Relaxed structures from a DFT study of atomic F adsorbed on amorphous SiO2 with 2.1 OSiMe3 and 2.1 OH per nm²

They can include metastable forms and reference structures, such as a clean host or a free molecule. Learned potentials proposed many of the starting structures, and made any amorphous part.

A slab (C9FH36O60Si32, net moment 1 μB), relaxed in r2SCAN+rVV10 with the first 34 atoms held:
138
Lattice="12.0481 0 0 -0.1842 12.0409 0 0 0 31" pbc="T T F"
H 6.495 8.504 5
H 1.397 2.37 5.221
H 5.891 4.253 5.189
H 11.44 11.547 5.236
O 0.269 11.591 5.618
O 0.771 2.226 5.933
O 8.161 3.645 6.092
H 10.633 4.226 6.212
Si 6.606 3.958 6.436
Si 6.571 8.685 6.449
Si 0.771 0.764 6.654
O 7.192 10.182 6.744
H 2.94 4.14 6.884
Si 9.444 3.98 7.027
O 5.941 2.668 7.147
O 7.549 7.546 7.092
O 5.076 8.57 7.086
O 2.237 0.405 7.21
O 6.488 5.182 7.481
O 9.145 0.083 7.704
O 11.695 0.874 7.784
O 9.067 5.368 7.81
O 3.884 10.753 7.875
O 9.703 2.679 7.951
Si 7.654 6.183 7.968
Si 7.948 10.878 8
Si 3.326 0.06 8.346
Si 10.2 1.178 8.301
Si 4.285 9.267 8.312
O 8.806 9.659 8.647
O 2.967 8.441 8.835
O 6.863 11.426 9.101
O 5.329 9.28 9.562
O 2.308 11.819 9.685
Si 3.025 4.296 8.338
O 3.073 5.891 8.487
O 4.476 1.154 8.646
Si 5.367 2.5 8.665
O 4.388 3.727 8.999
O 1.8 3.61 9.155
O 7.325 6.43 9.528
Si 2.85 7.026 9.585
O 6.542 2.57 9.798
O 10.31 1.083 9.91
O 1.394 6.765 10.248
Si 9.136 9.482 10.235
O 10.582 10.103 10.498
O 11.724 3.237 10.557
O 4.099 7.081 10.633
Si 1.294 3.31 10.671
O 9.008 7.963 10.731
Si 7.023 11.475 10.69
O 9.016 3.119 10.826
Si 4.989 8.413 10.943
Si 10.449 2.331 10.953
Si 7.577 2.394 11.032
Si 7.682 7.05 10.97
Si 2.025 0.29 11.149
O 8.016 10.283 11.131
O 7.892 0.8 11.156
O 1.975 1.926 11.211
O 0.336 11.817 11.375
O 6.426 7.952 11.505
O 5.586 11.44 11.473
O 1.682 4.574 11.642
Si 1.149 6.119 11.727
Si 11.385 10.632 11.797
O 4.127 9.337 11.946
O 7.986 5.963 12.106
O 11.688 6.143 12.317
O 0.188 9.345 12.272
O 2.789 11.653 12.282
O 10.726 1.816 12.447
O 7.034 2.719 12.522
O 1.928 7.202 12.673
O 10.32 11.26 12.861
H 7.362 10.005 12.999
Si 3.404 10.332 13.009
Si 1.12 8.491 13.292
Si 10.293 0.704 13.538
H 4.27 3.417 13.642
Si 8.309 6.155 13.707
O 6.27 0.533 13.777
Si 7.306 1.771 13.833
O 9.706 6.982 13.824
O 2.237 9.523 13.806
O 8.761 1.074 13.935
H 5.24 4.877 13.885
Si 11.251 6.542 13.86
O 7.005 9.985 13.898
O 4.416 10.697 14.196
H 7.029 7.915 14.3
C 4.618 4.134 14.391
O 8.582 4.733 14.387
O 7.121 6.964 14.448
O 0.087 7.841 14.353
Si 5.949 11.1 14.416
H 7.906 4.129 14.729
H 3.74 4.66 14.776
O 11.57 5.315 14.826
O 11.199 0.772 14.854
O 6.98 2.68 15.125
H 10.577 9.678 15.249
H 4.181 1.232 15.726
H 0.528 2.663 15.791
Si 5.545 3.301 15.773
H 9.106 10.508 15.761
H 1.306 10.991 15.764
H 1.901 3.759 15.941
C 10.151 10.319 16.022
F 6.201 11.176 15.971
Si 11.104 11.901 16.255
C 0.946 3.475 16.39
Si 11.836 4.929 16.417
C 4.573 1.895 16.5
H 6.626 5.357 16.608
C 0.858 11.576 16.57
H 1.603 0.469 16.658
H 9.711 3.696 16.696
H 1.521 6.664 16.796
H 10.15 9.75 16.957
H 3.718 2.283 17.06
C 6.095 4.517 17.061
H 5.179 1.296 17.183
C 10.203 4.523 17.209
H 9.531 5.384 17.162
H -0.073 7.264 17.244
C 0.577 6.386 17.27
H 9.48 1.101 17.39
H 1.148 3.095 17.394
H 0.996 11.015 17.498
C 10.518 0.851 17.628
H 5.234 4.923 17.597
H 11.053 1.783 17.81
H 6.755 4.046 17.793
H 10.328 4.251 18.26
H 0.783 6.154 18.318
H 10.515 0.277 18.558

A slab (C9FH36O60Si32, net moment 1 μB), relaxed in r2SCAN+rVV10 with the first 34 atoms held:
138
Lattice="12.0481 0 0 -0.1842 12.0409 0 0 0 31" pbc="T T F"
H 6.495 8.504 5
H 1.397 2.37 5.221
H 5.891 4.253 5.189
H 11.44 11.547 5.236
O 0.269 11.591 5.618
O 0.771 2.226 5.933
O 8.161 3.645 6.092
H 10.633 4.226 6.212
Si 6.606 3.958 6.436
Si 6.571 8.685 6.449
Si 0.771 0.764 6.654
O 7.192 10.182 6.744
H 2.94 4.14 6.884
Si 9.444 3.98 7.027
O 5.941 2.668 7.147
O 7.549 7.546 7.092
O 5.076 8.57 7.086
O 2.237 0.405 7.21
O 6.488 5.182 7.481
O 9.145 0.083 7.704
O 11.695 0.874 7.784
O 9.067 5.368 7.81
O 3.884 10.753 7.875
O 9.703 2.679 7.951
Si 7.654 6.183 7.968
Si 7.948 10.878 8
Si 3.326 0.06 8.346
Si 10.2 1.178 8.301
Si 4.285 9.267 8.312
O 8.806 9.659 8.647
O 2.967 8.441 8.835
O 6.863 11.426 9.101
O 5.329 9.28 9.562
O 2.308 11.819 9.685
Si 3.011 4.295 8.335
O 3.002 5.891 8.47
O 4.474 1.164 8.663
Si 5.369 2.516 8.67
O 4.385 3.747 8.989
O 1.807 3.597 9.171
O 7.339 6.421 9.544
Si 2.846 7.022 9.582
O 6.542 2.63 9.805
O 10.342 1.079 9.899
Si 9.208 9.476 10.209
O 1.413 6.796 10.306
O 10.698 9.999 10.451
O 11.741 3.243 10.58
O 4.139 7.027 10.578
Si 1.305 3.311 10.69
O 9.013 7.968 10.73
Si 7.108 11.481 10.7
O 9.069 3.153 10.8
Si 10.472 2.319 10.946
Si 4.96 8.402 10.909
Si 7.625 2.431 11.002
Si 7.664 7.095 10.974
Si 2.017 0.292 11.14
O 7.949 0.853 11.05
O 8.189 10.363 11.1
O 1.985 1.924 11.229
O 0.332 11.813 11.353
O 6.409 8.007 11.487
O 1.686 4.577 11.663
O 5.855 11.296 11.706
Si 1.163 6.123 11.77
O 3.96 9.253 11.847
Si 11.447 10.575 11.761
O 7.937 6.088 12.206
O 0.317 9.339 12.25
O 2.767 11.629 12.27
O 10.771 1.708 12.397
O 11.694 6.177 12.352
O 7.14 2.762 12.515
O 1.952 7.162 12.76
O 10.364 11.152 12.843
Si 3.367 10.278 12.951
Si 1.165 8.484 13.336
H 5.302 4.507 13.36
Si 5.947 11.276 13.353
Si 10.314 0.621 13.486
H 8.03 10.468 13.477
O 8.743 0.884 13.811
Si 7.415 1.823 13.837
Si 8.179 6.493 13.776
O 7.154 10.294 13.844
O 6.218 0.736 13.903
Si 11.273 6.568 13.898
O 9.717 6.965 13.929
O 2.282 9.511 13.885
O 4.579 10.671 13.932
F 9.763 3.533 13.958
H 7.121 8.51 14.108
H 9.144 4.157 14.326
C 5.172 4.637 14.436
O 7.149 7.571 14.36
O 0.071 7.901 14.373
H 4.846 5.665 14.618
O 7.985 5.165 14.691
O 11.178 0.696 14.83
H 4.378 3.964 14.767
O 11.656 5.377 14.876
O 7.277 2.747 15.145
H 10.39 9.668 15.27
Si 6.734 4.288 15.357
H 3.814 1.277 15.579
H 0.493 2.626 15.64
H 1.966 3.595 15.743
H 8.954 10.542 15.832
H 1.181 10.841 15.86
C 10.001 10.318 16.056
C 1.02 3.37 16.241
Si 11.013 11.871 16.257
Si -0.006 4.906 16.412
C 4.296 1.513 16.515
H 5.35 1.319 16.633
C 0.739 11.473 16.633
H 1.525 0.341 16.702
H 1.872 6.496 16.675
H 9.867 3.816 16.798
H 10.014 9.745 16.987
H 1.253 2.926 17.213
C 6.62 4.631 17.162
C 0.959 6.273 17.232
H 9.439 1.227 17.284
H 3.715 1.894 17.341
C 10.435 4.602 17.301
H 9.827 5.511 17.303
H 6.452 5.696 17.336
H 0.375 7.195 17.288
C 10.44 0.9 17.578
H 5.785 4.08 17.599
H 0.827 10.941 17.584
H 7.533 4.339 17.682
H 11.04 1.79 17.767
H 1.248 5.995 18.249
H 10.585 4.298 18.34
H 10.349 0.349 18.517

A slab (C9FH36O60Si32, net moment 1 μB), relaxed in r2SCAN+rVV10 with the first 34 atoms held:
138
Lattice="12.0481 0 0 -0.1842 12.0409 0 0 0 31" pbc="T T F"
H 6.495 8.504 5
H 1.397 2.37 5.221
H 5.891 4.253 5.189
H 11.44 11.547 5.236
O 0.269 11.591 5.618
O 0.771 2.226 5.933
O 8.161 3.645 6.092
H 10.633 4.226 6.212
Si 6.606 3.958 6.436
Si 6.571 8.685 6.449
Si 0.771 0.764 6.654
O 7.192 10.182 6.744
H 2.94 4.14 6.884
Si 9.444 3.98 7.027
O 5.941 2.668 7.147
O 7.549 7.546 7.092
O 5.076 8.57 7.086
O 2.237 0.405 7.21
O 6.488 5.182 7.481
O 9.145 0.083 7.704
O 11.695 0.874 7.784
O 9.067 5.368 7.81
O 3.884 10.753 7.875
O 9.703 2.679 7.951
Si 7.654 6.183 7.968
Si 7.948 10.878 8
Si 3.326 0.06 8.346
Si 10.2 1.178 8.301
Si 4.285 9.267 8.312
O 8.806 9.659 8.647
O 2.967 8.441 8.835
O 6.863 11.426 9.101
O 5.329 9.28 9.562
O 2.308 11.819 9.685
Si 3.016 4.296 8.33
O 3.026 5.893 8.455
O 4.473 1.163 8.661
Si 5.366 2.514 8.666
O 4.384 3.743 8.991
O 1.805 3.603 9.158
O 7.326 6.412 9.543
Si 2.853 7.019 9.569
O 6.541 2.63 9.797
O 10.336 1.083 9.906
Si 9.205 9.468 10.209
O 1.409 6.779 10.269
O 10.701 9.978 10.457
O 11.739 3.252 10.564
O 4.133 7.031 10.579
Si 1.306 3.313 10.675
O 9.003 7.955 10.722
Si 7.105 11.469 10.711
O 9.059 3.162 10.781
Si 10.466 2.336 10.937
Si 4.952 8.409 10.911
Si 7.615 2.44 10.997
Si 7.649 7.095 10.966
Si 2.002 0.292 11.133
O 7.915 0.859 11.084
O 8.193 10.358 11.086
O 1.973 1.925 11.218
O 0.316 11.816 11.334
O 6.4 8.005 11.488
O 1.699 4.576 11.649
Si 1.174 6.122 11.739
O 5.856 11.25 11.717
O 3.952 9.257 11.85
Si 11.419 10.593 11.767
O 7.91 6.072 12.199
O 11.708 6.153 12.327
O 0.261 9.359 12.321
O 2.739 11.627 12.268
O 10.734 1.807 12.431
O 7.144 2.83 12.505
O 1.955 7.181 12.71
O 10.331 11.224 12.801
Si 3.356 10.286 12.949
Si 1.163 8.476 13.338
Si 5.951 11.269 13.37
Si 10.284 0.658 13.48
Si 8.242 6.485 13.734
O 6.198 0.764 13.846
Si 7.364 1.867 13.815
O 9.748 7.048 13.824
O 8.757 1.054 13.861
Si 11.272 6.547 13.865
O 2.28 9.501 13.884
H 7.242 9.485 13.869
O 7.203 10.455 13.949
O 4.548 10.708 13.933
O 7.236 7.677 14.229
O 0.126 7.817 14.391
H 7.763 4.367 14.713
O 11.175 0.705 14.812
O 8.133 5.271 14.806
O 11.501 5.297 14.826
H 4.412 4.009 15.041
O 7.198 2.828 15.105
H 7.141 7.707 15.193
H 10.505 9.628 15.226
H 1.893 3.544 15.438
H 0.445 2.547 15.581
H 9.036 10.492 15.678
H 1.232 10.876 15.804
H 5.376 5.248 15.854
H 4.694 1.017 15.989
C 4.913 4.267 15.977
C 10.065 10.279 15.983
C 1.03 3.326 16.073
H 7.824 5.976 16.214
Si 11.04 11.846 16.218
Si 0.02 4.863 16.326
Si 6.161 2.968 16.433
H 1.944 6.426 16.37
C 0.779 11.494 16.583
H 1.542 0.377 16.654
C 5.375 1.324 16.785
H 4.148 4.359 16.752
F 7.573 6.65 16.849
H 6.123 0.536 16.904
H 9.894 3.865 16.933
H 10.026 9.715 16.92
H 1.405 2.93 17.02
C 1.085 6.227 17.015
H 0.531 7.162 17.127
H 9.438 1.144 17.261
C 10.571 4.589 17.394
H 10.018 5.524 17.523
H 0.885 10.959 17.53
C 10.447 0.841 17.556
H 4.808 1.385 17.717
H 11.022 1.747 17.75
C 7.189 3.505 17.859
H 1.468 5.945 18
H 7.225 4.53 18.215
H 7.808 2.814 18.425
H 10.833 4.22 18.388
H 10.369 0.282 18.492

A slab (C9FH36O60Si32, net moment 1 μB), relaxed in r2SCAN+rVV10 with the first 34 atoms held:
138
Lattice="12.0481 0 0 -0.1842 12.0409 0 0 0 31" pbc="T T F"
H 6.495 8.504 5
H 1.397 2.37 5.221
H 5.891 4.253 5.189
H 11.44 11.547 5.236
O 0.269 11.591 5.618
O 0.771 2.226 5.933
O 8.161 3.645 6.092
H 10.633 4.226 6.212
Si 6.606 3.958 6.436
Si 6.571 8.685 6.449
Si 0.771 0.764 6.654
O 7.192 10.182 6.744
H 2.94 4.14 6.884
Si 9.444 3.98 7.027
O 5.941 2.668 7.147
O 7.549 7.546 7.092
O 5.076 8.57 7.086
O 2.237 0.405 7.21
O 6.488 5.182 7.481
O 9.145 0.083 7.704
O 11.695 0.874 7.784
O 9.067 5.368 7.81
O 3.884 10.753 7.875
O 9.703 2.679 7.951
Si 7.654 6.183 7.968
Si 7.948 10.878 8
Si 3.326 0.06 8.346
Si 10.2 1.178 8.301
Si 4.285 9.267 8.312
O 8.806 9.659 8.647
O 2.967 8.441 8.835
O 6.863 11.426 9.101
O 5.329 9.28 9.562
O 2.308 11.819 9.685
Si 3.012 4.293 8.329
O 3.019 5.889 8.449
O 4.473 1.162 8.66
Si 5.364 2.514 8.667
O 4.38 3.743 8.99
O 1.802 3.595 9.156
O 7.321 6.433 9.532
Si 2.857 7.016 9.563
O 6.532 2.622 9.803
O 10.333 1.089 9.906
Si 9.202 9.47 10.212
O 1.411 6.789 10.258
O 10.685 10.009 10.479
O 11.73 3.252 10.56
O 4.144 7.018 10.566
Si 1.297 3.31 10.672
O 9.004 7.963 10.724
Si 7.1 11.476 10.701
O 9.039 3.163 10.798
Si 10.451 2.346 10.935
Si 4.964 8.392 10.908
Si 7.598 2.433 11.012
Si 7.663 7.076 10.97
Si 2.011 0.286 11.141
O 7.925 0.853 11.073
O 8.184 10.36 11.103
O 1.969 1.922 11.222
O 0.324 11.814 11.369
O 6.409 7.989 11.501
O 1.683 4.582 11.637
Si 1.158 6.132 11.723
O 5.847 11.258 11.699
O 3.952 9.237 11.841
Si 11.415 10.598 11.795
O 7.954 6.013 12.138
O 11.688 6.185 12.288
O 0.239 9.35 12.335
O 2.76 11.613 12.268
O 10.723 1.815 12.429
O 7.094 2.772 12.519
O 1.945 7.175 12.707
O 10.329 11.231 12.845
Si 3.355 10.257 12.948
Si 1.147 8.463 13.346
H 7.976 10.293 13.349
Si 5.942 11.218 13.345
Si 10.281 0.689 13.497
Si 8.279 6.291 13.726
O 8.726 0.997 13.841
Si 7.331 1.825 13.837
Si 11.237 6.549 13.837
O 9.719 7.052 13.8
O 7.146 10.242 13.839
O 6.191 0.689 13.878
O 2.268 9.492 13.882
O 4.566 10.637 13.933
H 2.105 3.768 14.116
H 7.026 8.135 14.156
H 0.859 2.549 14.429
H 4.569 4.14 14.408
O 7.141 7.211 14.414
O 0.114 7.793 14.393
O 8.51 4.935 14.532
H 7.881 4.218 14.7
O 11.505 5.262 14.749
O 11.154 0.799 14.83
C 1.506 3.295 14.896
O 7.154 2.742 15.143
H 5.521 5.405 15.2
C 4.938 4.496 15.374
H 2.187 2.773 15.572
H 11.151 9.834 15.683
H 9.441 10.27 15.742
H 4.388 1.308 15.777
Si 0.487 4.542 15.793
H 4.069 4.774 15.976
H 2.127 6.359 16.081
Si 5.943 3.189 16.23
C 10.407 10.41 16.238
Si 11.025 0.175 16.376
H 1.435 0.002 16.564
C 4.922 1.693 16.648
C 1.443 5.813 16.733
H 9.106 7.498 16.738
H 8.696 0.859 16.821
F 11.609 3.764 16.843
H 9.741 5.748 16.88
H 5.541 0.884 17.041
C 0.634 0.422 17.178
H 9.824 2.161 17.225
H 0.761 6.538 17.183
H 10.324 9.961 17.231
C 9.668 1.082 17.267
H 0.836 1.484 17.328
C 9.634 6.739 17.295
H 4.184 1.946 17.415
H 7.473 4.701 17.43
H 2.029 5.354 17.532
C 6.831 3.862 17.71
H 7.457 3.099 18.178
H 0.486 11.974 18.154
H 9.628 0.784 18.319
H 10.018 6.961 18.279
H 6.121 4.223 18.458

A slab (C9FH36O60Si32, net moment 1 μB), relaxed in r2SCAN+rVV10 with the first 34 atoms held:
138
Lattice="12.0481 0 0 -0.1842 12.0409 0 0 0 31" pbc="T T F"
H 6.495 8.504 5
H 1.397 2.37 5.221
H 5.891 4.253 5.189
H 11.44 11.547 5.236
O 0.269 11.591 5.618
O 0.771 2.226 5.933
O 8.161 3.645 6.092
H 10.633 4.226 6.212
Si 6.606 3.958 6.436
Si 6.571 8.685 6.449
Si 0.771 0.764 6.654
O 7.192 10.182 6.744
H 2.94 4.14 6.884
Si 9.444 3.98 7.027
O 5.941 2.668 7.147
O 7.549 7.546 7.092
O 5.076 8.57 7.086
O 2.237 0.405 7.21
O 6.488 5.182 7.481
O 9.145 0.083 7.704
O 11.695 0.874 7.784
O 9.067 5.368 7.81
O 3.884 10.753 7.875
O 9.703 2.679 7.951
Si 7.654 6.183 7.968
Si 7.948 10.878 8
Si 3.326 0.06 8.346
Si 10.2 1.178 8.301
Si 4.285 9.267 8.312
O 8.806 9.659 8.647
O 2.967 8.441 8.835
O 6.863 11.426 9.101
O 5.329 9.28 9.562
O 2.308 11.819 9.685
Si 3.016 4.297 8.332
O 3.021 5.894 8.456
O 4.472 1.162 8.66
Si 5.365 2.513 8.666
O 4.386 3.744 8.99
O 1.808 3.603 9.163
O 7.319 6.439 9.528
Si 2.853 7.019 9.572
O 6.538 2.61 9.798
O 10.342 1.094 9.907
Si 9.206 9.473 10.21
O 1.411 6.781 10.277
O 10.684 10.026 10.472
O 11.739 3.26 10.564
O 4.141 7.024 10.574
Si 1.307 3.319 10.681
O 9.013 7.964 10.719
Si 7.104 11.475 10.701
O 9.044 3.164 10.787
Si 10.46 2.353 10.935
Si 4.967 8.396 10.911
Si 7.608 2.428 11.003
Si 7.668 7.081 10.964
Si 2.016 0.294 11.14
O 7.939 0.848 11.079
O 8.18 10.352 11.102
O 1.977 1.928 11.221
O 0.331 11.822 11.38
O 6.412 7.987 11.502
O 1.697 4.581 11.655
O 5.85 11.261 11.698
Si 1.168 6.128 11.75
O 3.962 9.244 11.848
Si 11.406 10.614 11.793
O 7.967 6.009 12.119
O 11.705 6.151 12.341
O 0.214 9.36 12.342
O 2.78 11.632 12.26
O 10.725 1.832 12.433
O 7.102 2.771 12.506
O 1.942 7.2 12.712
O 10.307 11.256 12.827
Si 3.362 10.273 12.944
H 7.975 10.259 13.345
Si 5.953 11.216 13.344
Si 1.141 8.484 13.351
Si 10.293 0.708 13.505
H 4.289 3.079 13.659
H 5.098 4.65 13.734
Si 8.295 6.255 13.708
Si 7.338 1.847 13.84
O 9.712 7.058 13.801
O 7.145 10.228 13.838
O 6.224 0.685 13.876
O 8.756 1.065 13.902
Si 11.24 6.566 13.868
O 2.254 9.53 13.866
O 4.571 10.652 13.935
H 6.996 8.041 14.206
C 4.56 3.903 14.325
O 7.122 7.109 14.425
O 0.104 7.826 14.4
O 8.564 4.87 14.456
H 7.904 4.216 14.735
H 3.634 4.37 14.67
O 11.2 0.768 14.823
O 11.5 5.321 14.84
H 3.952 6.91 14.846
O 7.066 2.785 15.126
H 10.559 9.693 15.177
H 0.607 2.677 15.742
H 1.318 10.996 15.738
Si 5.585 3.318 15.765
C 3.526 7.183 15.8
H 9.102 10.506 15.767
H 4.521 1.091 15.963
H 1.876 3.877 16.014
H 2.493 6.959 16.027
C 10.157 10.311 15.981
Si 11.11 11.892 16.221
C 0.924 3.496 16.391
Si 11.721 4.851 16.39
H 6.456 5.548 16.397
H 4.125 7.729 16.513
C 0.863 11.578 16.542
H 1.603 0.472 16.634
C 4.78 1.899 16.651
H 9.601 3.648 16.702
C 6.027 4.694 16.925
H 10.196 9.712 16.896
H 3.859 2.235 17.136
C 10.111 4.471 17.203
H 9.454 5.342 17.156
F 0.312 6.102 17.164
H 9.483 1.093 17.356
H 5.433 1.49 17.426
H 1.094 3.101 17.395
H 5.133 5.048 17.444
H 0.998 11.014 17.469
C 10.517 0.833 17.598
H 6.745 4.356 17.677
H 11.057 1.759 17.797
H 10.257 4.204 18.252
H 10.504 0.248 18.521

A slab (C9FH36O60Si32, net moment 1 μB), relaxed in r2SCAN+rVV10 with the first 34 atoms held:
138
Lattice="12.0481 0 0 -0.1842 12.0409 0 0 0 31" pbc="T T F"
H 6.495 8.504 5
H 1.397 2.37 5.221
H 5.891 4.253 5.189
H 11.44 11.547 5.236
O 0.269 11.591 5.618
O 0.771 2.226 5.933
O 8.161 3.645 6.092
H 10.633 4.226 6.212
Si 6.606 3.958 6.436
Si 6.571 8.685 6.449
Si 0.771 0.764 6.654
O 7.192 10.182 6.744
H 2.94 4.14 6.884
Si 9.444 3.98 7.027
O 5.941 2.668 7.147
O 7.549 7.546 7.092
O 5.076 8.57 7.086
O 2.237 0.405 7.21
O 6.488 5.182 7.481
O 9.145 0.083 7.704
O 11.695 0.874 7.784
O 9.067 5.368 7.81
O 3.884 10.753 7.875
O 9.703 2.679 7.951
Si 7.654 6.183 7.968
Si 7.948 10.878 8
Si 3.326 0.06 8.346
Si 10.2 1.178 8.301
Si 4.285 9.267 8.312
O 8.806 9.659 8.647
O 2.967 8.441 8.835
O 6.863 11.426 9.101
O 5.329 9.28 9.562
O 2.308 11.819 9.685
Si 3.016 4.297 8.332
O 3.02 5.894 8.456
O 4.472 1.162 8.66
Si 5.365 2.513 8.666
O 4.386 3.745 8.99
O 1.808 3.603 9.162
O 7.319 6.439 9.528
Si 2.852 7.019 9.572
O 6.537 2.61 9.798
O 10.342 1.094 9.907
Si 9.206 9.474 10.21
O 1.41 6.78 10.277
O 10.684 10.027 10.474
O 11.739 3.261 10.563
O 4.141 7.024 10.574
Si 1.307 3.319 10.68
O 9.013 7.964 10.719
Si 7.104 11.476 10.701
O 9.044 3.164 10.786
Si 10.459 2.354 10.934
Si 4.968 8.395 10.91
Si 7.608 2.428 11.004
Si 7.669 7.081 10.964
Si 2.017 0.294 11.141
O 7.939 0.848 11.079
O 8.18 10.352 11.103
O 1.978 1.927 11.221
O 0.331 11.823 11.381
O 6.413 7.987 11.502
O 1.698 4.58 11.654
O 5.851 11.26 11.698
Si 1.168 6.127 11.75
O 3.963 9.243 11.848
Si 11.406 10.616 11.795
O 7.968 6.008 12.117
O 11.705 6.148 12.344
O 0.214 9.361 12.344
O 2.779 11.631 12.26
O 10.725 1.834 12.432
O 7.102 2.771 12.506
O 1.942 7.2 12.711
O 10.308 11.258 12.83
Si 3.363 10.273 12.944
H 7.978 10.26 13.35
Si 5.955 11.215 13.344
Si 1.141 8.484 13.351
Si 10.295 0.711 13.507
H 4.292 3.073 13.657
H 5.089 4.649 13.74
Si 8.296 6.25 13.707
Si 7.339 1.847 13.84
O 9.711 7.055 13.803
O 7.146 10.228 13.839
O 6.226 0.684 13.875
O 8.758 1.068 13.904
Si 11.24 6.564 13.871
O 2.257 9.528 13.866
O 4.571 10.652 13.935
H 6.993 8.03 14.21
C 4.554 3.896 14.326
O 8.566 4.862 14.449
O 7.121 7.098 14.428
O 0.105 7.825 14.401
H 7.904 4.213 14.736
H 3.625 4.354 14.671
O 11.204 0.777 14.823
O 11.5 5.322 14.845
H 3.86 6.888 14.851
O 7.064 2.784 15.127
H 10.588 9.699 15.177
H 1.349 11.024 15.7
H 0.651 2.705 15.764
Si 5.581 3.312 15.766
C 3.473 7.142 15.826
H 9.135 10.505 15.783
H 4.529 1.078 15.961
C 10.193 10.314 15.987
H 1.889 3.931 16.066
H 2.432 6.977 16.065
Si 11.139 11.9 16.217
C 0.938 3.528 16.421
Si 11.708 4.858 16.399
H 6.448 5.541 16.404
H 4.121 7.616 16.547
C 0.899 11.597 16.513
H 1.633 0.495 16.606
C 4.779 1.888 16.649
H 9.606 3.617 16.68
C 6.019 4.685 16.93
H 10.245 9.714 16.9
H 3.854 2.219 17.129
H 9.423 5.307 17.136
C 10.095 4.448 17.19
F 0.263 6.122 17.181
H 9.522 1.084 17.386
H 5.43 1.484 17.427
H 1.095 3.133 17.427
H 5.123 5.037 17.447
H 1.051 11.029 17.434
C 10.562 0.832 17.608
H 6.734 4.346 17.683
H 11.098 1.762 17.8
H 10.231 4.18 18.24
H 10.572 0.245 18.53

A slab (C9H36O60Si32), relaxed in r2SCAN+rVV10 with the first 34 atoms held:
137
Lattice="12.0481 0 0 -0.1842 12.0409 0 0 0 31" pbc="T T F"
H 6.495 8.504 5
H 1.397 2.37 5.221
H 5.891 4.253 5.189
H 11.44 11.547 5.236
O 0.269 11.591 5.618
O 0.771 2.226 5.933
O 8.161 3.645 6.092
H 10.633 4.226 6.212
Si 6.606 3.958 6.436
Si 6.571 8.685 6.449
Si 0.771 0.764 6.654
O 7.192 10.182 6.744
H 2.94 4.14 6.884
Si 9.444 3.98 7.027
O 5.941 2.668 7.147
O 7.549 7.546 7.092
O 5.076 8.57 7.086
O 2.237 0.405 7.21
O 6.488 5.182 7.481
O 9.145 0.083 7.704
O 11.695 0.874 7.784
O 9.067 5.368 7.81
O 3.884 10.753 7.875
O 9.703 2.679 7.951
Si 7.654 6.183 7.968
Si 7.948 10.878 8
Si 3.326 0.06 8.346
Si 10.2 1.178 8.301
Si 4.285 9.267 8.312
O 8.806 9.659 8.647
O 2.967 8.441 8.835
O 6.863 11.426 9.101
O 5.329 9.28 9.562
O 2.308 11.819 9.685
Si 3.015 4.297 8.331
O 3.023 5.893 8.454
O 4.473 1.162 8.66
Si 5.365 2.513 8.666
O 4.384 3.743 8.991
O 1.805 3.605 9.162
O 7.319 6.439 9.529
Si 2.856 7.018 9.57
O 6.537 2.612 9.798
O 10.338 1.093 9.907
Si 9.203 9.472 10.21
O 1.414 6.781 10.275
O 10.683 10.021 10.468
O 11.739 3.255 10.567
O 4.143 7.023 10.572
Si 1.306 3.318 10.681
O 9.011 7.964 10.721
Si 7.102 11.477 10.701
O 9.043 3.164 10.792
Si 10.457 2.35 10.937
Si 4.968 8.395 10.91
Si 7.606 2.43 11.005
Si 7.668 7.078 10.966
Si 2.012 0.295 11.138
O 7.937 0.85 11.078
O 8.178 10.353 11.103
O 1.983 1.929 11.221
O 0.32 11.837 11.364
O 6.413 7.986 11.505
O 1.694 4.58 11.655
Si 1.167 6.128 11.746
O 5.848 11.267 11.699
O 3.963 9.245 11.846
Si 11.41 10.619 11.782
O 7.967 6.005 12.119
O 11.7 6.166 12.324
O 0.247 9.378 12.319
O 2.76 11.621 12.263
O 10.721 1.825 12.435
O 7.095 2.771 12.508
O 1.943 7.195 12.714
O 10.311 11.246 12.823
Si 3.36 10.269 12.945
Si 1.144 8.487 13.337
H 7.962 10.252 13.332
Si 5.948 11.224 13.345
Si 10.286 0.697 13.502
Si 8.31 6.237 13.707
Si 7.335 1.844 13.839
H 4.276 3.423 13.786
O 9.715 7.057 13.797
O 7.141 10.238 13.839
O 6.211 0.692 13.881
O 8.746 1.049 13.889
H 5.251 4.892 13.941
Si 11.245 6.567 13.86
O 2.269 9.509 13.877
O 4.565 10.658 13.934
H 6.984 7.995 14.219
O 8.602 4.85 14.44
O 7.132 7.069 14.445
O 0.093 7.849 14.383
C 4.661 4.159 14.498
H 7.951 4.19 14.726
O 11.185 0.751 14.824
O 11.536 5.333 14.824
H 3.804 4.693 14.918
O 7.091 2.782 15.13
H 10.533 9.677 15.225
H 0.476 2.642 15.714
Si 5.671 3.369 15.846
H 1.881 3.701 15.817
H 9.072 10.516 15.767
H 1.28 10.96 15.763
H 4.454 1.214 15.897
C 10.121 10.317 16.008
Si 11.084 11.895 16.231
C 0.937 3.437 16.302
Si 11.864 4.917 16.394
H 1.584 0.456 16.625
C 4.781 1.945 16.639
H 6.716 5.473 16.607
C 0.834 11.564 16.556
H 9.722 3.733 16.739
H 1.608 6.6 16.727
H 10.132 9.74 16.938
C 6.243 4.617 17.092
H 3.896 2.303 17.17
C 10.254 4.54 17.245
H 9.603 5.418 17.232
C 0.677 6.34 17.235
H 0.051 7.236 17.248
H 9.47 1.13 17.345
H 1.17 3.042 17.294
H 5.418 1.43 17.362
H 0.968 11.022 17.496
C 10.5 0.86 17.595
H 5.395 4.992 17.671
H 11.051 1.782 17.781
H 6.96 4.179 17.791
H 10.41 4.25 18.287
H 0.919 6.086 18.27
H 10.476 0.288 18.526
